Relaxed structures from a DFT study of these cases:
- a Si dangling bond (backed by three C) with added F near the interface of SiO2 on 4H-SiC(1-100)
- a Si dangling bond (backed by three C) near the interface of SiO2 on 4H-SiC(1-100)

They can include metastable forms and reference structures, such as a clean host or a free molecule. Learned potentials proposed many of the starting structures, and made any amorphous part.

A periodic cell (C80FH4O69Si112, charge -1), relaxed in r2SCAN:
266
Lattice="12.3112 0 0 0 10.0772 0 -0.1149 0.7693 25.09" pbc="T T T"
C 4.617 7.189 0.147
Si 7.637 5.163 0.184
Si 4.542 5.274 0.167
C 7.774 7.068 0.194
C 1.503 7.18 0.229
H 3.045 10.025 0.162
Si 10.761 5.139 0.341
Si 1.491 5.29 0.306
C 10.756 7.031 0.356
C 6.088 4.572 1.042
Si 6.175 7.769 1.049
Si 6.109 2.688 1.129
Si 3.039 2.778 1.113
C 9.166 4.537 1.119
Si 3.068 7.759 1.127
C 6.181 9.652 1.148
Si -0.005 2.647 1.15
Si 9.198 2.692 1.218
C 0 4.533 1.162
C 3.047 4.673 1.173
Si 9.229 7.755 1.185
Si 12.291 7.756 1.174
C 3.054 9.627 1.186
C 9.207 9.649 1.165
C 12.244 9.635 1.18
Si 1.509 0.191 2.033
Si 4.604 0.2 2.013
C 1.538 2.083 2.016
C 4.564 2.099 1.99
Si 7.68 0.185 2.08
Si 10.736 0.182 2.091
C 7.648 2.081 2.054
C 10.755 2.077 2.065
C 6.162 7.112 2.841
Si 3.057 5.245 2.943
Si 6.122 5.212 2.872
Si 9.193 5.207 2.912
Si 12.293 5.196 2.942
C 3.065 7.134 2.908
C 9.225 7.103 2.928
C 12.293 7.097 2.925
Si 1.522 2.703 3.807
Si 4.582 2.709 3.791
Si 7.663 2.702 3.82
Si 10.754 2.698 3.834
C 1.519 4.59 3.826
C 4.598 4.598 3.796
C 7.656 4.586 3.792
C 10.739 4.585 3.81
Si 1.519 7.74 3.813
Si 4.615 7.747 3.783
Si 7.683 7.726 3.796
Si 10.759 7.726 3.83
C 1.507 9.63 3.806
C 4.606 9.638 3.789
C 7.683 9.618 3.83
C 10.747 9.616 3.845
Si -0.02 0.178 4.721
Si 3.055 0.183 4.685
Si 6.136 0.189 4.691
Si 9.213 0.176 4.73
C -0.017 2.076 4.707
C 3.049 2.078 4.678
C 6.126 2.082 4.673
C 9.21 2.075 4.712
Si 1.522 5.217 5.611
Si 4.595 5.226 5.588
Si 7.661 5.208 5.587
Si 10.748 5.218 5.598
C 1.505 7.107 5.579
C 4.613 7.124 5.567
C 7.695 7.096 5.555
C 10.755 7.109 5.599
Si 6.18 7.754 6.437
C 3.033 9.606 6.442
C 6.166 9.609 6.436
Si -0.019 2.701 6.491
Si 3.063 2.685 6.463
Si 6.125 2.677 6.462
Si 9.216 2.702 6.493
C -0.031 4.588 6.496
C 3.065 4.602 6.484
C 6.117 4.576 6.483
C 9.213 4.59 6.481
Si -0.023 7.73 6.499
Si 3.041 7.741 6.463
Si 9.216 7.732 6.486
C -0.024 9.622 6.494
C 9.22 9.625 6.499
C 4.612 1.895 7.222
C 7.67 2.074 7.349
Si 4.602 10.125 7.31
C 1.513 2.067 7.366
C 10.757 2.084 7.396
Si 1.517 10.244 7.381
Si 7.675 10.256 7.368
Si 10.758 10.261 7.397
Si 6.169 5.342 8.232
C 2.984 7.196 8.216
C 6.269 7.218 8.172
Si -0.037 5.218 8.29
Si 9.216 5.231 8.268
Si 3.082 5.311 8.296
C 9.234 7.123 8.268
C 12.263 7.107 8.283
F 3.797 3.575 8.672
Si 4.502 2.155 9.029
Si 7.64 2.724 9.111
C 7.66 4.607 9.1
Si 1.496 7.741 9.142
Si 7.708 7.784 9.145
C 4.593 9.583 9.129
Si 1.488 2.674 9.152
Si 10.744 2.719 9.19
C 1.498 4.588 9.162
C 10.731 4.605 9.21
C 4.683 5.478 9.243
Si 4.654 7.441 9.184
Si 10.74 7.748 9.182
C 1.467 9.603 9.162
C 10.753 9.641 9.179
C 7.696 9.659 9.153
C 2.971 1.855 10
C 6.08 2.075 9.953
C 9.179 2.097 10.021
Si 6.127 10.22 10.005
C -0.034 2.098 10.119
Si 3.027 10.09 10.056
Si -0.031 10.272 10.093
Si 9.218 10.294 10.051
Si 7.642 5.254 10.848
Si 1.494 5.237 10.92
C 1.528 7.128 10.938
C 7.678 7.156 10.946
Si 10.72 5.264 11.015
C 10.719 7.157 10.996
Si 4.665 5.344 11.058
C 4.667 7.22 11.127
Si 3.039 2.672 11.619
Si 6.045 2.7 11.711
C 3.044 4.572 11.749
Si 9.204 2.705 11.79
C 9.122 4.58 11.777
Si -0.019 7.762 11.813
C 6.154 9.707 11.791
C 9.223 9.707 11.841
Si -0.021 2.762 11.935
C 6.211 4.567 11.878
C -0.051 4.653 11.931
Si 3.091 7.708 11.867
Si 6.186 7.846 11.889
Si 9.183 7.827 11.875
C -0.025 9.629 11.897
C 3.049 9.55 11.866
C 4.515 2.087 12.61
C 7.599 2.139 12.624
C 1.604 2.059 12.672
C 10.725 2.095 12.723
Si 1.551 10.238 12.712
Si 4.59 10.274 12.671
Si 7.66 10.357 12.682
Si 10.758 10.299 12.796
O 8.71 4.961 13.157
O 3.18 6.894 13.308
O -0.055 7.102 13.322
Si 7.165 4.462 13.525
Si 2.952 5.292 13.47
O 6.428 7.524 13.513
O 9.014 7.586 13.521
Si 0.065 5.499 13.614
H 10.651 2.49 13.746
O 7.317 2.849 13.887
O 2.119 2.509 13.981
Si 3.763 2.764 14.139
H 4.642 9.826 14.081
O 1.524 5.172 14.22
O 7.654 9.753 14.208
O 1.686 9.754 14.259
O 3.992 4.392 14.354
Si 7.704 8.123 14.355
O 10.818 9.833 14.377
O 11.348 5.113 14.805
O 6.665 5.124 14.883
O 4.204 2.073 15.511
Si 1.749 9.021 15.687
O 2.789 7.771 15.762
O 7.681 7.829 15.949
Si 11.19 9.424 15.9
O 0.231 8.523 15.994
Si 11.317 4.706 16.365
Si 6.106 5.18 16.39
O 11.005 3.118 16.464
O 5.079 6.436 16.455
O 9.97 8.697 16.642
O 11.526 0.638 16.797
Si 3.992 7.552 16.834
O 2.268 10.115 16.784
Si 4.19 2.856 16.925
O 5.478 3.806 16.975
O 2.947 3.881 17.085
O 0.433 4.955 17.137
O 10.107 5.474 17.096
O 4.624 9.054 17.11
O 7.398 5.299 17.311
Si 8.517 8.366 17.262
Si 11.694 2.055 17.469
O 0.929 2.451 17.718
Si 3.583 10.173 17.74
Si 1.525 3.955 17.826
O 4.158 1.6 17.96
Si 8.79 5.553 18.033
O 7.772 9.652 17.974
O 3.263 7.117 18.223
O 8.681 7.162 18.375
O 11.028 2.154 18.933
O 8.901 4.376 19.166
O 3.193 9.608 19.213
O 1.81 4.362 19.364
Si 8.024 10.214 19.506
Si 3.344 8.025 19.564
O 9.601 9.808 19.616
O 7.894 1.796 19.789
O 4.829 7.783 20.145
Si 8.568 3.255 20.324
O 11.707 8.169 20.334
Si 11.288 2.169 20.532
O 2.097 7.603 20.475
O 7.025 9.324 20.483
Si 10.684 9.383 20.736
Si 1.212 4.352 20.864
O 11.55 0.649 21.041
O 0.211 3.09 21.006
O 9.913 2.796 21.109
O 0.387 5.744 21.059
Si 0.618 7.351 21.067
Si 6.122 8.07 21.068
O 6.944 6.676 21.227
O 7.783 4.178 21.44
O 2.447 4.155 21.928
O 9.684 8.977 21.93
Si 7.809 5.65 22.157
O 9.252 6.426 22.331
O 5.501 8.332 22.531
O 0.622 7.907 22.569
Si 9.386 7.891 23.056
O 2.946 8.961 23.103
Si 2.753 4.511 23.481
Si 1.417 8.793 23.643
Si 4.482 8.924 23.613
O 4.105 5.419 23.741
O 7.321 5.473 23.704
O 0.782 10.308 23.676
O 4.976 10.491 23.725
O 7.657 0.897 23.846
O 10.504 0.867 23.873
O 1.466 5.425 23.891
O 8.008 8.237 23.888
H 10.7 5.491 24.02
O 10.665 8.123 24.028
Si 6.182 1.113 24.547
Si 11.991 1.036 24.557
Si 9.082 1.202 24.592
O 2.866 3.26 24.55
O 5.971 2.724 24.734
O -0.088 2.655 24.754
O 9.094 2.825 24.802

A periodic cell (C80FH4O69Si112, charge +1), relaxed in r2SCAN:
266
Lattice="12.3112 0 0 0 10.0772 0 -0.1149 0.7693 25.09" pbc="T T T"
C 4.614 7.194 0.146
Si 7.632 5.17 0.172
Si 4.538 5.281 0.16
C 7.77 7.075 0.194
C 1.5 7.185 0.228
H 3.043 10.032 0.166
Si 10.761 5.146 0.331
Si 1.49 5.296 0.3
C 10.752 7.039 0.356
C 6.084 4.581 1.046
Si 6.172 7.776 1.039
Si 6.104 2.698 1.127
Si 12.303 2.655 1.147
Si 3.036 2.788 1.111
C 9.164 4.544 1.115
Si 3.065 7.765 1.113
Si 9.194 2.701 1.214
C -0.001 4.54 1.165
C 3.044 4.68 1.177
Si 9.225 7.763 1.181
Si 12.29 7.764 1.166
C 3.052 9.634 1.191
C 12.244 9.642 1.185
C 6.175 9.659 1.152
C 9.201 9.658 1.17
Si 1.506 0.198 2.029
Si 4.602 0.209 2.007
C 1.537 2.09 2.024
C 4.56 2.106 2.002
Si 7.673 0.194 2.076
Si 10.732 0.19 2.084
C 7.64 2.089 2.061
C 10.751 2.085 2.065
C 6.159 7.122 2.848
Si 6.123 5.221 2.861
Si 9.194 5.215 2.895
Si 12.29 5.204 2.933
Si 3.053 5.254 2.934
C 3.062 7.143 2.911
C 9.221 7.112 2.933
C 12.293 7.106 2.931
Si 1.512 2.707 3.8
Si 4.577 2.712 3.789
Si 7.664 2.705 3.815
Si 10.748 2.708 3.823
C 1.519 4.597 3.834
C 4.594 4.601 3.799
C 7.658 4.593 3.787
C 10.737 4.596 3.81
Si 7.683 7.746 3.788
Si 10.757 7.735 3.825
Si 1.516 7.753 3.804
Si 4.612 7.758 3.765
C 1.509 9.64 3.819
C 4.603 9.648 3.797
C 7.675 9.633 3.839
C 10.744 9.624 3.847
Si 3.059 0.18 4.687
Si 6.128 0.173 4.707
Si 9.212 0.186 4.726
Si 12.285 0.187 4.716
C 3.049 2.08 4.703
C 6.113 2.084 4.708
C 9.207 2.083 4.713
C 12.286 2.085 4.707
Si 1.488 5.24 5.597
Si 4.597 5.249 5.558
Si 10.746 5.227 5.59
Si 7.713 5.254 5.552
C 1.492 7.118 5.588
C 4.601 7.124 5.559
C 7.721 7.113 5.557
C 10.756 7.12 5.604
Si 2.963 2.789 6.424
Si 6.206 2.87 6.399
C 6.167 4.705 6.44
Si 6.189 7.653 6.441
C 6.171 9.508 6.447
Si 9.214 2.706 6.486
Si 12.269 2.707 6.479
C 9.217 4.594 6.481
C 12.274 4.596 6.498
C 3.046 4.654 6.489
Si 3.029 7.676 6.462
Si 12.277 7.749 6.502
Si 9.226 7.752 6.487
C -0.025 9.636 6.497
C 3.032 9.581 6.468
C 9.217 9.64 6.502
C 7.639 2.089 7.342
C 4.587 2.655 7.321
C 1.502 2.08 7.357
C 10.749 2.09 7.399
Si 4.599 9.699 7.367
Si 1.507 10.258 7.385
Si 7.666 10.251 7.365
Si 10.753 10.27 7.4
F 4.926 1.202 7.624
Si 6.145 5.252 8.25
Si 3.039 5.245 8.3
Si 9.213 5.231 8.264
Si 12.262 5.228 8.285
C -0.036 7.123 8.289
C 3.054 7.116 8.275
C 6.155 7.115 8.252
C 9.212 7.127 8.266
Si 1.488 2.699 9.136
Si 7.657 2.707 9.125
C 7.66 4.593 9.105
C 7.674 9.645 9.145
Si 10.75 2.718 9.191
Si 4.585 2.888 9.185
C 1.49 4.588 9.159
C 10.729 4.608 9.213
C 4.61 4.714 9.233
Si 4.623 7.629 9.218
Si 1.508 7.747 9.165
Si 7.681 7.755 9.161
Si 10.731 7.752 9.191
C 4.589 9.473 9.185
C 1.502 9.637 9.161
C 10.755 9.641 9.178
C 3.074 2.053 9.901
C 6.082 2.082 9.952
C 9.191 2.082 10.021
Si 3.066 10.21 10.015
Si 6.117 10.251 10.004
C -0.014 2.1 10.112
Si -0.028 10.274 10.096
Si 9.216 10.278 10.053
Si 1.483 5.238 10.936
Si 7.647 5.237 10.86
C 1.52 7.13 10.94
C 7.679 7.138 10.944
Si 10.72 5.26 11.026
C 4.666 7.104 11.004
C 10.712 7.153 10.997
Si 4.651 5.245 11.062
Si 3.035 2.696 11.627
Si 6.067 2.675 11.731
Si 9.21 2.687 11.799
C 3.028 4.585 11.769
C 9.123 4.563 11.782
Si 3.099 7.704 11.81
Si -0.033 7.766 11.821
C 3.072 9.576 11.805
C 6.138 9.683 11.773
C 9.22 9.695 11.84
Si -0.018 2.758 11.937
C 6.214 4.547 11.88
C -0.048 4.652 11.936
Si 6.181 7.81 11.86
Si 9.178 7.819 11.886
C -0.021 9.628 11.888
C 4.514 2.091 12.604
C 7.608 2.114 12.636
C 1.607 2.048 12.654
C 10.733 2.088 12.72
Si 1.562 10.223 12.703
Si 4.591 10.278 12.671
Si 7.653 10.328 12.685
Si 10.759 10.292 12.803
O 8.707 4.941 13.156
O 3.247 6.926 13.259
O 12.238 7.105 13.32
Si 7.168 4.444 13.548
Si 2.969 5.331 13.485
O 6.389 7.497 13.48
O 8.977 7.562 13.516
Si 0.065 5.507 13.633
H 10.661 2.482 13.745
O 2.12 2.525 13.95
O 7.315 2.827 13.891
Si 3.764 2.775 14.144
H 4.627 9.814 14.072
O 1.542 5.234 14.22
O 1.722 9.712 14.227
O 7.616 9.72 14.198
O 4 4.403 14.34
Si 7.664 8.09 14.358
O 10.817 9.822 14.368
O 11.353 5.089 14.803
O 6.66 5.117 14.886
O 4.2 2.071 15.501
Si 1.754 8.995 15.678
O 2.786 7.738 15.75
O 7.65 7.806 15.945
Si 11.181 9.407 15.902
O 0.228 8.513 15.961
Si 11.315 4.683 16.373
Si 6.104 5.164 16.405
O 5.07 6.413 16.449
O 11.003 3.096 16.455
O 9.949 8.669 16.606
O 11.512 0.616 16.799
Si 3.984 7.528 16.839
O 2.271 10.1 16.757
Si 4.189 2.839 16.933
O 5.48 3.783 16.968
O 2.945 3.863 17.079
O 0.436 4.935 17.126
O 10.105 5.458 17.09
O 4.616 9.03 17.1
O 7.403 5.28 17.308
Si 8.504 8.351 17.257
Si 11.689 2.037 17.471
O 0.929 2.429 17.703
Si 3.577 10.15 17.733
Si 1.523 3.934 17.826
O 4.157 1.575 17.949
Si 8.793 5.538 18.036
O 7.768 9.642 17.96
O 3.254 7.095 18.224
O 8.677 7.149 18.366
O 11.029 2.147 18.934
O 8.903 4.368 19.17
O 3.173 9.587 19.2
O 1.802 4.342 19.362
Si 8.02 10.208 19.496
Si 3.332 8.008 19.564
O 9.596 9.793 19.604
O 7.893 1.788 19.783
O 4.817 7.777 20.151
Si 8.566 3.243 20.325
O 11.693 8.151 20.338
Si 11.285 2.157 20.535
O 2.087 7.591 20.48
O 7.019 9.317 20.47
Si 10.676 9.373 20.728
Si 1.205 4.337 20.863
O 0.208 3.074 21.016
O 11.544 10.712 21.04
O 9.909 2.781 21.113
O 0.382 5.729 21.065
Si 0.606 7.336 21.065
Si 6.118 8.067 21.059
O 6.942 6.674 21.228
O 7.784 4.171 21.444
O 2.444 4.144 21.929
O 9.674 8.98 21.929
Si 7.802 5.644 22.152
O 9.243 6.423 22.351
O 5.508 8.338 22.53
O 0.612 7.897 22.571
Si 9.378 7.895 23.053
O 2.942 8.959 23.102
Si 2.751 4.506 23.473
Si 1.41 8.792 23.628
Si 4.48 8.928 23.599
O 4.101 5.417 23.745
O 7.306 5.473 23.705
O 0.78 10.309 23.68
O 4.963 10.497 23.734
O 7.649 0.903 23.85
O 10.501 0.873 23.882
O 1.466 5.419 23.896
O 8.006 8.252 23.897
H 10.709 5.491 24.015
O 10.657 8.132 24.032
Si 6.173 1.121 24.541
Si 11.991 1.041 24.551
Si 9.075 1.209 24.585
O 2.866 3.262 24.559
O 5.961 2.73 24.742
O -0.085 2.661 24.76
O 9.083 2.831 24.806

A periodic cell (C80FH4O69Si112, charge +1), relaxed in r2SCAN:
266
Lattice="12.3112 0 0 0 10.0772 0 -0.1149 0.7693 25.09" pbc="T T T"
Si 7.664 5.185 0.146
Si 4.553 5.3 0.149
C 4.629 7.212 0.137
C 7.79 7.092 0.176
C 1.515 7.201 0.226
H 3.044 10.054 0.161
Si 10.788 5.16 0.324
Si 1.507 5.313 0.302
C 10.77 7.052 0.352
C 6.116 4.593 1.004
Si 6.194 7.8 1.015
Si 6.122 2.711 1.116
Si 3.046 2.807 1.12
C 9.19 4.559 1.1
Si 3.079 7.787 1.105
C 6.188 9.682 1.14
Si 0.008 2.665 1.153
Si 9.213 2.715 1.207
C 0.02 4.552 1.169
C 3.062 4.701 1.183
Si -0.005 7.778 1.166
Si 9.242 7.778 1.174
C 3.063 9.655 1.186
C 9.215 9.672 1.164
C 12.257 9.655 1.185
Si 1.517 0.21 2.033
Si 4.614 0.239 1.995
C 1.549 2.104 2.036
C 4.573 2.135 2.001
Si 7.688 0.211 2.069
Si 10.744 0.2 2.085
C 7.657 2.108 2.052
C 10.765 2.096 2.068
Si 6.188 5.242 2.78
C 6.188 7.145 2.818
Si -0.002 5.216 2.933
Si 9.228 5.231 2.881
Si 3.079 5.289 2.938
C 0 7.115 2.932
C 9.24 7.126 2.927
C 3.083 7.171 2.908
C 4.665 4.63 3.729
Si 4.641 7.821 3.724
Si 1.523 2.714 3.818
Si 4.599 2.725 3.799
Si 7.68 2.726 3.81
Si 10.759 2.712 3.829
C 1.545 4.608 3.848
C 7.697 4.619 3.769
C 10.76 4.601 3.811
Si 10.771 7.743 3.826
Si 1.533 7.76 3.812
Si 7.702 7.761 3.787
C 1.515 9.646 3.82
C 7.687 9.646 3.832
C 10.752 9.632 3.848
C 4.616 9.689 3.781
Si -0.021 0.184 4.724
Si 3.061 0.189 4.692
Si 6.147 0.213 4.694
Si 9.22 0.194 4.729
C -0.019 2.085 4.72
C 3.051 2.103 4.718
C 6.136 2.105 4.679
C 9.215 2.093 4.716
Si 5.068 5.424 5.303
C 4.68 7.199 5.508
Si 1.386 5.231 5.605
Si 7.795 5.246 5.562
Si 10.744 5.224 5.596
C 1.524 7.106 5.603
C 7.707 7.14 5.57
C 10.761 7.112 5.602
Si 6.139 2.726 6.441
C 6.294 4.624 6.416
F 3.976 4.829 6.371
Si 2.932 2.566 6.533
Si 9.209 2.705 6.497
Si 12.241 2.677 6.504
C 9.255 4.592 6.492
C 12.222 4.572 6.53
Si 3.078 7.711 6.474
Si 12.279 7.73 6.511
Si 6.184 7.799 6.469
Si 9.229 7.756 6.492
C 3.051 9.612 6.479
C 9.215 9.64 6.503
C 12.27 9.606 6.498
C 6.145 9.669 6.475
C 2.577 4.403 6.771
C 4.569 2.106 7.319
C 1.416 1.994 7.417
C 7.656 2.093 7.358
C 10.727 2.073 7.417
Si 1.478 10.2 7.403
Si 4.591 10.264 7.357
Si 7.678 10.28 7.38
Si 10.743 10.255 7.411
Si 6.119 5.242 8.21
C 6.132 7.131 8.226
Si 9.193 5.227 8.277
Si 12.209 5.213 8.325
C 3.039 7.078 8.269
C 9.2 7.12 8.267
C 12.256 7.103 8.298
Si 2.911 5.197 8.46
Si 4.566 2.7 9.09
Si 7.641 2.708 9.133
C 4.571 4.59 9.147
C 7.628 4.596 9.099
Si 4.606 7.721 9.144
C 4.577 9.609 9.119
C 7.666 9.634 9.146
Si 1.433 2.659 9.185
Si 10.722 2.7 9.214
C 10.687 4.593 9.242
Si 1.488 7.721 9.178
Si 7.664 7.749 9.156
Si 10.712 7.739 9.202
C 1.482 9.598 9.181
C 10.738 9.625 9.188
C 1.38 4.554 9.268
C 3.026 2.036 9.928
C 6.083 2.066 9.961
C 9.166 2.072 10.039
Si 3.043 10.212 10.025
Si 6.111 10.258 10.002
Si 12.261 10.249 10.115
Si 9.197 10.266 10.064
C 12.253 2.073 10.154
Si 7.62 5.23 10.854
C 4.644 7.105 10.929
C 7.66 7.128 10.937
Si 1.422 5.217 11.005
Si 4.624 5.212 10.993
C 1.494 7.107 10.957
C 10.691 7.14 11.009
Si 10.687 5.248 11.056
Si 3.012 2.688 11.636
Si 6.04 2.666 11.723
Si 9.181 2.675 11.817
C 3.009 4.577 11.765
C 9.088 4.552 11.791
Si 3.091 7.686 11.792
Si -0.054 7.756 11.838
Si 6.154 7.794 11.838
C 3.055 9.557 11.805
C 6.116 9.667 11.766
C 9.199 9.684 11.85
C 6.179 4.541 11.859
Si 9.152 7.809 11.889
C -0.043 9.614 11.906
Si -0.051 2.74 11.978
C 12.217 4.636 11.992
C 4.493 2.078 12.602
C 7.573 2.105 12.641
C 1.588 2.037 12.675
Si 1.548 10.207 12.712
Si 4.573 10.265 12.667
Si 7.624 10.317 12.686
C 10.697 2.072 12.751
Si 10.734 10.277 12.819
O 8.662 4.934 13.158
O 3.277 6.914 13.242
O 12.218 7.103 13.338
Si 7.121 4.439 13.537
Si 2.976 5.325 13.48
O 6.362 7.483 13.463
O 8.949 7.548 13.516
Si 0.051 5.508 13.664
H 10.616 2.459 13.778
O 7.269 2.824 13.892
O 2.108 2.51 13.971
Si 3.753 2.76 14.148
H 4.613 9.804 14.069
O 1.545 5.245 14.216
O 1.712 9.695 14.236
O 7.584 9.706 14.198
O 3.991 4.388 14.342
Si 7.632 8.076 14.35
O 10.8 9.802 14.383
O 11.352 5.106 14.845
O 6.616 5.119 14.871
O 4.203 2.06 15.503
Si 1.749 8.982 15.687
O 2.783 7.724 15.753
O 7.63 7.799 15.94
Si 11.171 9.393 15.916
O 0.223 8.506 15.979
Si 11.325 4.686 16.408
Si 6.103 5.151 16.403
O 11.007 3.098 16.47
O 5.071 6.4 16.474
O 9.94 8.649 16.616
O 11.494 0.61 16.81
Si 3.98 7.515 16.845
O 2.271 10.087 16.764
Si 4.197 2.825 16.935
O 5.486 3.77 16.977
O 2.953 3.848 17.088
O 0.452 4.926 17.15
O 10.131 5.469 17.137
O 4.615 9.017 17.103
O 7.431 5.25 17.266
Si 8.485 8.341 17.252
Si 11.69 2.03 17.477
O 0.933 2.413 17.708
Si 3.58 10.139 17.736
Si 1.533 3.915 17.838
O 4.165 1.561 17.952
Si 8.79 5.533 18.039
O 7.764 9.64 17.957
O 3.246 7.09 18.23
O 8.641 7.141 18.367
O 11.033 2.155 18.94
O 8.893 4.362 19.173
O 3.179 9.582 19.206
O 1.814 4.321 19.375
Si 8.028 10.204 19.489
Si 3.341 8.003 19.568
O 9.606 9.791 19.593
O 7.899 1.782 19.782
O 4.831 7.77 20.142
Si 8.57 3.236 20.326
O 11.709 8.151 20.331
Si 11.29 2.158 20.54
O 2.105 7.586 20.495
O 7.031 9.317 20.469
Si 10.69 9.374 20.714
Si 1.211 4.333 20.871
O 0.208 3.077 21.032
O 11.558 10.711 21.032
O 9.911 2.774 21.118
O 0.393 5.729 21.068
Si 0.619 7.336 21.067
Si 6.13 8.066 21.05
O 6.96 6.676 21.217
O 7.794 4.169 21.445
O 2.449 4.143 21.939
O 9.692 8.988 21.921
Si 7.827 5.649 22.134
O 9.267 6.431 22.337
O 5.516 8.337 22.521
O 0.62 7.906 22.571
Si 9.4 7.903 23.041
O 2.952 8.973 23.096
Si 2.759 4.515 23.477
Si 1.421 8.804 23.623
Si 4.492 8.94 23.586
O 4.11 5.428 23.742
O 7.335 5.481 23.687
O 0.795 10.322 23.679
O 4.983 10.507 23.718
O 7.666 0.92 23.843
O 10.518 0.885 23.878
O 1.48 5.435 23.9
O 8.026 8.264 23.881
H 10.749 5.507 24.007
O 10.673 8.144 24.027
Si 6.188 1.136 24.528
Si 12.006 1.054 24.551
Si 9.092 1.223 24.579
O 2.875 3.278 24.569
O 5.968 2.745 24.731
O -0.069 2.673 24.765
O 9.104 2.844 24.799
